Relaxed structures: Ba(110) on Hf-ended SrHfO3(101) (orthorhombic perovskite structure)

The metal film is strained to fit the substrate, and the learned potential PET-MAD placed it. DFT then relaxed the substrate's upper half and the film's two nearest planes, with the rest of the film rigid.

The substrate's slab alone (24 Hf, 72 O and 24 Sr atoms), relaxed in r2SCAN+rVV10:
120
Lattice="8.1563 0 0 0 16.2785 0 0 0 34.3889" pbc="T T F"
O 6.045 0.331 5.519
O 6.045 3.737 5.519
O 2.281 4.416 5.5
O 2.281 7.792 5.5
O 6.045 8.47 5.519
O 6.045 11.877 5.519
O 2.281 12.555 5.5
O 2.281 15.931 5.5
Sr 0.369 6.104 5.574
Sr 4.061 6.103 5.59
Sr 0.369 14.243 5.574
Sr 4.061 14.243 5.59
Sr 4.154 2.034 5.717
Sr 7.92 2.034 5.688
Sr 4.154 10.173 5.717
Sr 7.92 10.174 5.688
O 1.788 2.034 7.154
O 1.788 10.174 7.154
O 0.062 4.441 7.348
O 0.062 7.766 7.348
O 0.062 12.58 7.348
O 0.062 15.906 7.348
O 5.749 6.104 7.35
O 5.749 14.243 7.35
Hf 2.1 0.021 7.498
Hf 2.1 4.048 7.498
Hf 6.171 4.082 7.513
Hf 6.171 8.126 7.513
Hf 2.1 8.16 7.498
Hf 2.1 12.187 7.498
Hf 6.171 12.221 7.513
Hf 6.171 16.265 7.513
O 4.136 0.376 7.739
O 4.136 3.692 7.739
O 4.136 8.515 7.739
O 4.136 11.832 7.739
O 6.572 2.034 7.79
O 2.399 6.104 7.832
O 6.572 10.174 7.79
O 2.399 14.243 7.832
Sr 0.141 6.104 9.475
Sr 4.247 6.104 9.549
Sr 0.141 14.243 9.475
Sr 4.247 14.243 9.549
O 1.866 0.301 9.585
O 1.866 3.768 9.586
O 6.409 4.384 9.592
O 6.409 7.823 9.592
O 1.866 8.44 9.585
O 1.866 11.907 9.586
O 6.409 12.524 9.592
O 6.409 15.963 9.592
Sr 4.013 2.034 9.701
Sr 8.139 2.034 9.743
Sr 4.013 10.174 9.701
Sr 8.139 10.174 9.743
O 5.945 2.034 11.273
O 5.945 10.173 11.273
O 4.131 4.362 11.393
O 1.762 6.104 11.373
O 4.131 7.846 11.394
O 4.131 12.502 11.393
O 1.762 14.243 11.375
O 4.131 15.985 11.394
Hf 2.083 4.073 11.612
Hf 6.181 4.074 11.606
Hf 2.083 8.134 11.612
Hf 6.181 8.133 11.607
Hf 2.083 12.212 11.613
Hf 6.181 12.213 11.607
Hf 2.083 16.273 11.613
Hf 6.181 16.272 11.607
O 0.053 0.314 11.862
O 2.437 2.034 11.889
O 0.053 3.755 11.861
O 0.053 8.453 11.861
O 2.438 10.173 11.889
O 0.053 11.894 11.861
O 6.395 6.103 12.003
O 6.395 14.242 12.004
O 5.92 0.295 13.663
O 5.92 3.77 13.662
O 2.298 4.397 13.672
Sr 4.243 6.103 13.672
O 2.298 7.807 13.672
O 5.921 8.431 13.663
O 5.92 11.907 13.662
O 2.3 12.534 13.672
Sr 4.242 14.241 13.671
O 2.299 15.948 13.673
Sr 0.007 2.036 13.846
Sr 0.106 6.102 13.751
Sr 0.007 10.174 13.846
Sr 0.106 14.242 13.754
Sr 4.052 2.032 13.885
Sr 4.051 10.17 13.887
O 2.005 2.032 15.44
O 0.044 4.133 15.403
O 6.118 6.101 15.416
O 0.045 8.067 15.413
O 2.007 10.171 15.439
O 0.045 12.272 15.407
O 6.12 14.241 15.408
O 0.045 16.206 15.417
Hf 6.141 0.03 15.592
Hf 6.14 4.034 15.589
Hf 2.101 4.128 15.606
Hf 2.102 8.074 15.608
Hf 6.141 8.168 15.592
Hf 6.141 12.173 15.59
Hf 2.103 12.268 15.607
Hf 2.102 16.214 15.609
O 4.119 0.085 15.8
O 4.119 3.978 15.791
O 4.119 8.224 15.795
O 4.12 12.118 15.796
O 6.318 2.032 15.893
O 6.317 10.171 15.893
O 2.072 6.101 16.01
O 2.073 14.239 16.006

The strained film alone (32 Ba atoms), relaxed in r2SCAN+rVV10:
32
Lattice="8.1563 0 0 0 16.2785 0 0 0 34.3889" pbc="T T F"
Ba 6.748 14.253 18.242
Ba 1.451 2.035 18.284
Ba 5.509 2.006 18.265
Ba 0.838 6.15 18.348
Ba 4.941 6.18 18.318
Ba 3.4 10.127 18.324
Ba 7.513 10.137 18.326
Ba 2.676 14.234 18.337
Ba 3.198 4.056 21.709
Ba 7.269 4.064 21.74
Ba 1.023 12.22 21.723
Ba 5.097 12.202 21.736
Ba 0.036 16.269 21.731
Ba 4.116 16.277 21.744
Ba 6.205 8.137 21.807
Ba 2.131 8.153 21.787
Ba 1.606 2.037 25.309
Ba 5.684 2.037 25.309
Ba 0.586 6.106 25.309
Ba 4.664 6.106 25.309
Ba 3.645 10.176 25.309
Ba 7.723 10.176 25.309
Ba 2.625 14.245 25.309
Ba 6.703 14.245 25.309
Ba 0.076 0.002 28.851
Ba 4.154 0.002 28.851
Ba 3.135 4.071 28.851
Ba 7.213 4.071 28.851
Ba 2.115 8.141 28.851
Ba 6.193 8.141 28.851
Ba 1.096 12.211 28.851
Ba 5.174 12.211 28.851

The substrate's slab alone (24 Hf, 72 O and 24 Sr atoms), relaxed in r2SCAN+rVV10:
120
Lattice="8.1563 0 0 0 16.2785 0 0 0 34.3889" pbc="T T F"
O 6.045 0.331 5.519
O 6.045 3.737 5.519
O 2.281 4.416 5.5
O 2.281 7.792 5.5
O 6.045 8.47 5.519
O 6.045 11.877 5.519
O 2.281 12.555 5.5
O 2.281 15.931 5.5
Sr 0.369 6.104 5.574
Sr 4.061 6.103 5.59
Sr 0.369 14.243 5.574
Sr 4.061 14.243 5.59
Sr 4.154 2.034 5.717
Sr 7.92 2.034 5.688
Sr 4.154 10.173 5.717
Sr 7.92 10.174 5.688
O 1.788 2.034 7.154
O 1.788 10.174 7.154
O 0.062 4.441 7.348
O 0.062 7.766 7.348
O 0.062 12.58 7.348
O 0.062 15.906 7.348
O 5.749 6.104 7.35
O 5.749 14.243 7.35
Hf 2.1 0.021 7.498
Hf 2.1 4.048 7.498
Hf 6.171 4.082 7.513
Hf 6.171 8.126 7.513
Hf 2.1 8.16 7.498
Hf 2.1 12.187 7.498
Hf 6.171 12.221 7.513
Hf 6.171 16.265 7.513
O 4.136 0.376 7.739
O 4.136 3.692 7.739
O 4.136 8.515 7.739
O 4.136 11.832 7.739
O 6.572 2.034 7.79
O 2.399 6.104 7.832
O 6.572 10.174 7.79
O 2.399 14.243 7.832
Sr 0.141 6.104 9.475
Sr 4.247 6.104 9.549
Sr 0.141 14.243 9.475
Sr 4.247 14.243 9.549
O 1.866 0.301 9.585
O 1.866 3.768 9.586
O 6.409 4.384 9.592
O 6.409 7.823 9.592
O 1.866 8.44 9.585
O 1.866 11.907 9.586
O 6.409 12.524 9.592
O 6.409 15.963 9.592
Sr 4.013 2.034 9.701
Sr 8.139 2.034 9.743
Sr 4.013 10.174 9.701
Sr 8.139 10.174 9.743
O 5.948 2.036 11.267
O 5.948 10.175 11.267
O 4.131 4.355 11.391
O 1.767 6.105 11.364
O 4.131 7.855 11.391
O 4.131 12.495 11.391
O 1.767 14.244 11.364
O 4.131 15.994 11.391
Hf 2.083 4.077 11.612
Hf 6.18 4.075 11.606
Hf 2.083 8.133 11.612
Hf 6.18 8.135 11.606
Hf 2.083 12.216 11.612
Hf 6.18 12.214 11.606
Hf 2.083 16.272 11.612
Hf 6.18 16.274 11.606
O 0.053 0.31 11.861
O 2.427 2.035 11.9
O 0.053 3.761 11.861
O 0.053 8.449 11.861
O 2.427 10.174 11.9
O 0.053 11.901 11.861
O 6.386 6.105 12.009
O 6.386 14.245 12.009
O 5.927 0.316 13.66
O 5.926 3.76 13.66
O 2.293 4.414 13.673
Sr 4.247 6.105 13.678
O 2.293 7.794 13.673
O 5.927 8.455 13.66
O 5.926 11.899 13.66
O 2.293 12.554 13.673
Sr 4.247 14.244 13.678
O 2.293 15.933 13.673
Sr 0.014 2.036 13.838
Sr 0.102 6.106 13.753
Sr 0.014 10.175 13.838
Sr 0.102 14.245 13.753
Sr 4.054 2.037 13.876
Sr 4.054 10.176 13.876
O 2.031 2.036 15.449
O 0.045 4.113 15.396
O 6.15 6.106 15.4
O 0.045 8.1 15.395
O 2.031 10.175 15.449
O 0.045 12.252 15.396
O 6.15 14.246 15.4
O 0.045 16.239 15.395
Hf 6.146 0.037 15.587
Hf 6.145 4.037 15.588
Hf 2.103 4.135 15.609
Hf 2.103 8.076 15.608
Hf 6.146 8.176 15.587
Hf 6.146 12.176 15.588
Hf 2.103 12.274 15.609
Hf 2.103 16.215 15.608
O 4.123 0.049 15.779
O 4.123 4.024 15.781
O 4.123 8.188 15.779
O 4.123 12.163 15.781
O 6.285 2.037 15.915
O 6.285 10.176 15.915
O 2.033 6.106 16.037
O 2.033 14.245 16.037

The strained film alone (32 Ba atoms), relaxed in r2SCAN+rVV10:
32
Lattice="8.1563 0 0 0 16.2785 0 0 0 34.3889" pbc="T T F"
Ba 1.517 1.727 18.358
Ba 5.595 1.727 18.358
Ba 0.498 5.797 18.358
Ba 4.576 5.797 18.358
Ba 3.556 9.867 18.358
Ba 7.635 9.867 18.358
Ba 2.537 13.936 18.358
Ba 6.615 13.936 18.358
Ba 3.034 3.752 21.798
Ba 7.112 3.752 21.798
Ba 2.014 7.821 21.798
Ba 6.092 7.821 21.798
Ba 0.994 11.891 21.798
Ba 5.073 11.891 21.798
Ba 4.053 15.961 21.798
Ba 8.131 15.961 21.798
Ba 1.507 1.723 25.335
Ba 5.585 1.723 25.335
Ba 0.487 5.792 25.335
Ba 4.565 5.792 25.335
Ba 3.546 9.862 25.335
Ba 7.624 9.862 25.335
Ba 2.526 13.932 25.335
Ba 6.604 13.932 25.335
Ba 3.036 3.758 28.877
Ba 7.114 3.758 28.877
Ba 2.016 7.827 28.877
Ba 6.094 7.827 28.877
Ba 0.997 11.897 28.877
Ba 5.075 11.897 28.877
Ba 4.055 15.967 28.877
Ba 8.134 15.967 28.877
